Relaxed structures from a DFT study of these cases:
- W on Al's site in RuAl (Pm-3m)
- W on Ru's site in RuAl (Pm-3m)

They can include metastable forms and reference structures, such as a clean host or a free molecule. Learned potentials proposed many of the starting structures, and made any amorphous part.

A periodic cell (Al108Ru107W), relaxed in r2SCAN:
216
Lattice="8.9509 8.9509 8.9509 -8.9509 8.9509 -8.9509 -8.9509 -8.9509 8.9509" pbc="T T T"
Ru -8.959 5.956 -5.957
Ru -5.959 8.943 -5.959
Ru -5.931 5.931 -5.931
Al -10.442 4.467 -4.468
Al -7.466 4.467 -4.468
Al -4.467 4.467 -4.467
Al -7.467 7.462 -4.489
Al -4.464 7.463 -4.464
Al -4.463 10.431 -4.463
Ru -11.935 2.98 -2.982
Ru -8.953 2.977 -2.977
Ru -5.97 2.979 -2.981
Ru -3.003 3.003 -3.003
Ru -8.952 5.97 -2.984
Ru -5.971 5.969 -2.984
Ru -2.978 5.967 -2.978
Ru -5.97 8.95 -2.984
Ru -2.973 8.949 -2.973
Ru -2.977 11.932 -2.977
Al -10.449 1.487 -1.487
Al -7.457 1.487 -1.487
Al -10.443 4.475 -1.492
Al -7.461 4.476 -1.492
Al -4.484 4.483 -1.491
Al -1.482 4.458 -1.482
Al -7.464 7.464 -1.498
Al -4.476 7.459 -1.492
Al -1.485 7.453 -1.485
Al -4.476 10.44 -1.493
Al -1.485 10.445 -1.485
Al -1.481 13.433 -1.481
Ru -15.128 0.008 0.008
Ru -11.959 0.001 0.001
Ru -8.952 0.001 0.001
Ru -5.961 0.001 0.001
Ru -2.899 0.005 0.005
Ru 0.008 2.774 0.008
Ru -11.935 2.981 -0.001
Ru -8.952 2.983 0
Ru -5.97 2.984 -0.001
Ru -2.995 2.994 -0.008
Ru 0.001 5.943 0.001
Ru -8.951 5.968 -0.001
Ru -5.974 5.974 -0.002
Ru -2.981 5.966 -0.001
Ru 0.001 8.95 0.001
Ru -5.968 8.951 -0.001
Ru -2.983 8.95 0
Ru -2.985 11.932 -0.001
Ru 0.001 11.941 0.001
Ru 0.005 15.002 0.005
W 0.108 0.108 0.108
Al -10.449 -1.487 1.487
Al -7.457 -1.487 1.487
Al -13.433 1.491 1.491
Al -10.449 1.488 1.488
Al -7.457 1.489 1.489
Al -4.475 1.49 1.49
Al -10.444 4.474 1.489
Al -7.46 4.475 1.49
Al -4.484 4.483 1.485
Al -1.489 4.462 1.484
Al 1.491 4.468 1.491
Al -7.464 7.464 1.494
Al -4.475 7.458 1.49
Al -1.487 7.453 1.487
Al 1.488 7.453 1.488
Al -4.476 10.441 1.491
Al -1.487 10.445 1.487
Al 1.489 10.445 1.489
Al -1.489 13.431 1.484
Al 1.49 13.427 1.49
Al -1.631 1.586 1.586
Al 1.644 1.644 1.644
Al 1.586 16.27 1.586
Ru 0.008 0.008 2.774
Ru -11.935 -2.982 2.98
Ru -8.953 -2.977 2.977
Ru -5.97 -2.981 2.979
Ru -3.003 -3.003 3.003
Ru -11.935 -0.001 2.981
Ru -8.952 0 2.983
Ru -5.97 -0.001 2.984
Ru -2.995 -0.008 2.994
Ru -11.934 2.985 2.985
Ru -8.952 2.98 2.98
Ru -5.971 2.983 2.983
Ru -3.02 3.02 3.02
Ru -0.008 2.992 2.992
Ru 3.04 3.04 3.04
Ru -8.952 5.966 2.981
Ru -5.972 5.97 2.981
Ru -2.982 5.967 2.98
Ru -0.001 5.967 2.981
Ru 2.985 5.968 2.985
Ru -5.967 8.95 2.981
Ru -2.977 8.949 2.977
Ru 2.98 8.949 2.98
Ru 0 8.95 2.983
Ru -2.981 11.932 2.979
Ru -0.001 11.932 2.984
Ru 2.983 11.931 2.983
Al -10.442 -4.468 4.467
Al -7.466 -4.468 4.467
Al -4.467 -4.467 4.467
Al -10.443 -1.492 4.475
Al -7.461 -1.492 4.476
Al -4.484 -1.491 4.483
Al -1.482 -1.482 4.458
Al -10.444 1.489 4.474
Al -7.46 1.49 4.475
Al -4.484 1.485 4.483
Al -1.489 1.484 4.462
Al 1.491 1.491 4.468
Al -10.444 4.471 4.471
Al -7.463 4.471 4.471
Al -4.484 4.484 4.484
Al -1.488 4.487 4.487
Al 1.481 4.488 4.488
Al 4.501 4.501 4.501
Al -7.467 7.462 4.48
Al -4.468 7.46 4.467
Al -1.492 7.459 4.475
Al 1.489 7.458 4.474
Al 4.471 7.457 4.471
Al -4.468 10.436 4.467
Al -1.492 10.441 4.476
Al 1.49 10.442 4.475
Al 4.471 10.439 4.471
Ru -5.931 -5.931 5.931
Ru 0.001 0.001 5.943
Ru -5.948 5.948 5.948
Ru -8.959 -5.957 5.956
Ru -8.952 -2.984 5.97
Ru -5.971 -2.984 5.969
Ru -2.978 -2.978 5.967
Ru -8.951 -0.001 5.968
Ru -5.974 -0.002 5.974
Ru -2.981 -0.001 5.966
Ru -8.952 2.981 5.966
Ru -5.972 2.981 5.97
Ru -2.982 2.98 5.967
Ru -0.001 2.981 5.967
Ru 2.985 2.985 5.968
Ru -8.96 5.955 5.955
Ru -2.984 5.973 5.973
Ru -0.002 5.978 5.978
Ru 2.981 5.974 5.974
Ru 5.966 5.966 5.966
Ru -5.957 8.943 5.956
Ru -2.984 8.95 5.97
Ru 5.955 8.941 5.955
Ru -0.001 8.951 5.968
Ru 2.981 8.95 5.966
Al -7.418 7.375 7.375
Al 7.431 7.431 7.431
Al 7.375 10.484 7.375
Al -7.467 -4.489 7.462
Al -4.464 -4.464 7.463
Al -7.464 -1.498 7.464
Al -4.476 -1.492 7.459
Al -1.485 -1.485 7.453
Al -7.464 1.494 7.464
Al -4.475 1.49 7.458
Al -1.487 1.487 7.453
Al 1.488 1.488 7.453
Al -7.467 4.48 7.462
Al -4.468 4.467 7.46
Al -1.492 4.475 7.459
Al 1.489 4.474 7.458
Al 4.471 4.471 7.457
Al -4.493 7.469 7.469
Al -1.498 7.466 7.466
Al 1.494 7.466 7.466
Al 4.482 7.469 7.469
Al -4.489 10.435 7.462
Al 4.48 10.435 7.462
Ru -5.959 -5.959 8.943
Ru -5.97 -2.984 8.95
Ru -2.973 -2.973 8.949
Ru 0.001 0.001 8.95
Ru -5.967 2.981 8.95
Ru -2.977 2.977 8.949
Ru 2.98 2.98 8.949
Ru -5.957 5.956 8.943
Ru -2.984 5.97 8.95
Ru 5.955 5.955 8.941
Ru -5.968 -0.001 8.951
Ru -2.983 0 8.95
Ru 0 2.983 8.95
Ru -0.001 5.968 8.951
Ru 2.981 5.966 8.95
Al -4.463 -4.463 10.431
Al -4.476 -1.493 10.44
Al -1.485 -1.485 10.445
Al -4.476 1.491 10.441
Al -1.487 1.487 10.445
Al 1.489 1.489 10.445
Al -4.468 4.467 10.436
Al -1.492 4.476 10.441
Al 1.49 4.475 10.442
Al 4.471 4.471 10.439
Al -4.489 7.462 10.435
Al 4.48 7.462 10.435
Al 7.375 7.375 10.484
Ru -2.977 -2.977 11.932
Ru -2.985 -0.001 11.932
Ru 0.001 0.001 11.941
Ru -2.981 2.979 11.932
Ru -0.001 2.984 11.932
Ru 2.983 2.983 11.931
Al -1.481 -1.481 13.433
Al -1.489 1.484 13.431
Al 1.49 1.49 13.427
Ru 0.005 0.005 15.002
Al 1.586 1.586 16.27

A periodic cell (Al107Ru108W), relaxed in r2SCAN:
216
Lattice="8.9509 8.9509 8.9509 -8.9509 8.9509 -8.9509 -8.9509 -8.9509 8.9509" pbc="T T T"
Ru -8.953 5.973 -5.965
Ru -5.965 5.973 -5.965
Ru -5.961 8.945 -5.961
Al -10.441 4.475 -4.477
Al -7.459 4.477 -4.477
Al -4.477 4.475 -4.477
Al -7.459 7.45 -4.466
Al -4.46 7.444 -4.46
Al -4.466 10.443 -4.466
Ru -8.95 2.983 -2.984
Ru -5.968 2.983 -2.984
Ru -8.951 5.963 -2.98
Ru -5.967 5.963 -2.98
Ru -2.984 5.967 -2.984
Ru -5.965 8.948 -2.989
Ru -2.98 8.951 -2.98
Ru -2.98 11.934 -2.98
Al -10.445 1.492 -1.49
Al -7.459 1.492 -1.492
Al -4.473 1.492 -1.49
Al -10.443 4.474 -1.49
Al -7.459 4.473 -1.489
Al -4.476 4.474 -1.49
Al -1.507 4.491 -1.507
Al -7.459 7.461 -1.494
Al -4.477 7.461 -1.492
Al -1.49 7.459 -1.49
Al -4.477 10.443 -1.494
Al -1.489 10.443 -1.489
Al -1.49 13.426 -1.49
Ru -8.951 0.001 0.001
Ru -5.967 0.001 0.001
Ru -11.94 2.986 -0.003
Ru -8.951 2.983 0.001
Ru -5.967 2.983 0.001
Ru -2.978 2.986 -0.003
Ru -0.006 2.99 -0.006
Ru -8.95 5.967 0.001
Ru -5.968 5.967 0.001
Ru -2.988 5.971 0
Ru -0.003 5.962 -0.003
Ru -5.968 8.952 -0.001
Ru -2.984 8.952 0.001
Ru 0.001 8.95 0.001
Ru -2.984 11.934 0.001
Ru 0.001 11.935 0.001
Ru -0.003 14.924 -0.003
Al -10.445 -1.49 1.492
Al -7.459 -1.492 1.492
Al -4.473 -1.49 1.492
Al -13.409 1.492 1.492
Al -10.446 1.492 1.492
Al -7.459 1.492 1.492
Al -4.472 1.492 1.492
Al -1.509 1.492 1.492
W 1.492 1.492 1.492
Al -10.445 4.474 1.492
Al -7.459 4.475 1.492
Al -4.473 4.474 1.492
Al -1.501 4.485 1.492
Al 1.492 4.493 1.492
Al -7.459 7.459 1.492
Al -4.478 7.462 1.492
Al -1.49 7.457 1.492
Al 1.492 7.456 1.492
Al -4.475 10.443 1.492
Al -1.492 10.443 1.492
Al 1.492 10.443 1.492
Al -1.49 13.428 1.492
Al 1.492 13.43 1.492
Al 1.492 16.392 1.492
Ru -8.95 -2.984 2.983
Ru -5.968 -2.984 2.983
Ru -11.94 -0.003 2.986
Ru -8.951 0.001 2.983
Ru -5.967 0.001 2.983
Ru -2.978 -0.003 2.986
Ru -0.006 -0.006 2.99
Ru -11.94 2.986 2.986
Ru -8.951 2.983 2.983
Ru -5.967 2.983 2.983
Ru -2.978 2.986 2.986
Ru -0.006 2.99 2.99
Ru 2.99 2.99 2.99
Ru -8.95 5.967 2.983
Ru -5.968 5.967 2.983
Ru -2.988 5.971 2.984
Ru -0.003 5.962 2.986
Ru 2.986 5.962 2.986
Ru -5.968 8.952 2.984
Ru -2.984 8.952 2.983
Ru 0.001 8.95 2.983
Ru 2.983 8.95 2.983
Ru -2.984 11.934 2.983
Ru 0.001 11.935 2.983
Ru 2.983 11.935 2.983
Al -10.441 -4.477 4.475
Al -7.459 -4.477 4.477
Al -4.477 -4.477 4.475
Al -10.443 -1.49 4.474
Al -7.459 -1.489 4.473
Al -4.476 -1.49 4.474
Al -1.507 -1.507 4.491
Al -10.445 1.492 4.474
Al -7.459 1.492 4.475
Al -4.473 1.492 4.474
Al -1.501 1.492 4.485
Al 1.492 1.492 4.493
Al -10.443 4.474 4.474
Al -7.459 4.473 4.473
Al -4.476 4.474 4.474
Al -1.507 4.491 4.491
Al 1.492 4.485 4.485
Al 4.491 4.491 4.491
Al -7.459 7.461 4.477
Al -4.477 7.461 4.475
Al -1.49 7.459 4.474
Al 1.492 7.457 4.474
Al 4.474 7.459 4.474
Al -4.477 10.443 4.477
Al -1.489 10.443 4.473
Al 1.492 10.443 4.475
Al 4.473 10.443 4.473
Ru -8.953 -5.965 5.973
Ru -5.965 -5.965 5.973
Ru -8.951 -2.98 5.963
Ru -5.967 -2.98 5.963
Ru -2.984 -2.984 5.967
Ru -8.95 0.001 5.967
Ru -5.968 0.001 5.967
Ru -2.988 0 5.971
Ru -0.003 -0.003 5.962
Ru -8.95 2.983 5.967
Ru -5.968 2.983 5.967
Ru -2.988 2.984 5.971
Ru -0.003 2.986 5.962
Ru 2.986 2.986 5.962
Ru -8.951 5.963 5.963
Ru -5.967 5.963 5.963
Ru -2.984 5.967 5.967
Ru 0 5.971 5.971
Ru 2.984 5.971 5.971
Ru 5.967 5.967 5.967
Ru -5.965 8.948 5.973
Ru -2.98 8.951 5.963
Ru 0.001 8.952 5.967
Ru 2.983 8.952 5.967
Ru 5.963 8.951 5.963
Ru -2.98 11.934 5.963
Ru 5.963 11.934 5.963
Al -7.459 -4.466 7.45
Al -4.46 -4.46 7.444
Al -7.459 7.45 7.45
Al -4.46 7.444 7.444
Al 7.444 7.444 7.444
Al -4.466 10.443 7.45
Al 7.45 10.443 7.45
Al -7.459 -1.494 7.461
Al -4.477 -1.492 7.461
Al -1.49 -1.49 7.459
Al -7.459 1.492 7.459
Al -4.478 1.492 7.462
Al -1.49 1.492 7.457
Al 1.492 1.492 7.456
Al -7.459 4.477 7.461
Al -4.477 4.475 7.461
Al -1.49 4.474 7.459
Al 1.492 4.474 7.457
Al 4.474 4.474 7.459
Al -1.492 7.461 7.461
Al 1.492 7.462 7.462
Al 4.475 7.461 7.461
Ru -5.961 -5.961 8.945
Ru -5.965 -2.989 8.948
Ru -5.965 5.973 8.948
Ru -5.961 8.945 8.945
Ru -2.989 8.948 8.948
Ru 5.973 8.948 8.948
Ru 8.945 8.945 8.945
Ru -2.98 -2.98 8.951
Ru -5.968 -0.001 8.952
Ru -2.984 0.001 8.952
Ru 0.001 0.001 8.95
Ru -5.968 2.984 8.952
Ru -2.984 2.983 8.952
Ru 0.001 2.983 8.95
Ru 2.983 2.983 8.95
Ru -2.98 5.963 8.951
Ru 0.001 5.967 8.952
Ru 2.983 5.967 8.952
Ru 5.963 5.963 8.951
Al -4.466 -4.466 10.443
Al -4.477 -1.494 10.443
Al -1.489 -1.489 10.443
Al -4.475 1.492 10.443
Al -1.492 1.492 10.443
Al 1.492 1.492 10.443
Al -4.477 4.477 10.443
Al -1.489 4.473 10.443
Al 1.492 4.475 10.443
Al 4.473 4.473 10.443
Al -4.466 7.45 10.443
Al 7.45 7.45 10.443
Ru -2.98 -2.98 11.934
Ru -2.984 0.001 11.934
Ru 0.001 0.001 11.935
Ru -2.984 2.983 11.934
Ru 0.001 2.983 11.935
Ru 2.983 2.983 11.935
Ru -2.98 5.963 11.934
Ru 5.963 5.963 11.934
Al -1.49 -1.49 13.426
Al -1.49 1.492 13.428
Al 1.492 1.492 13.43
Ru -0.003 -0.003 14.924
Al 1.492 1.492 16.392
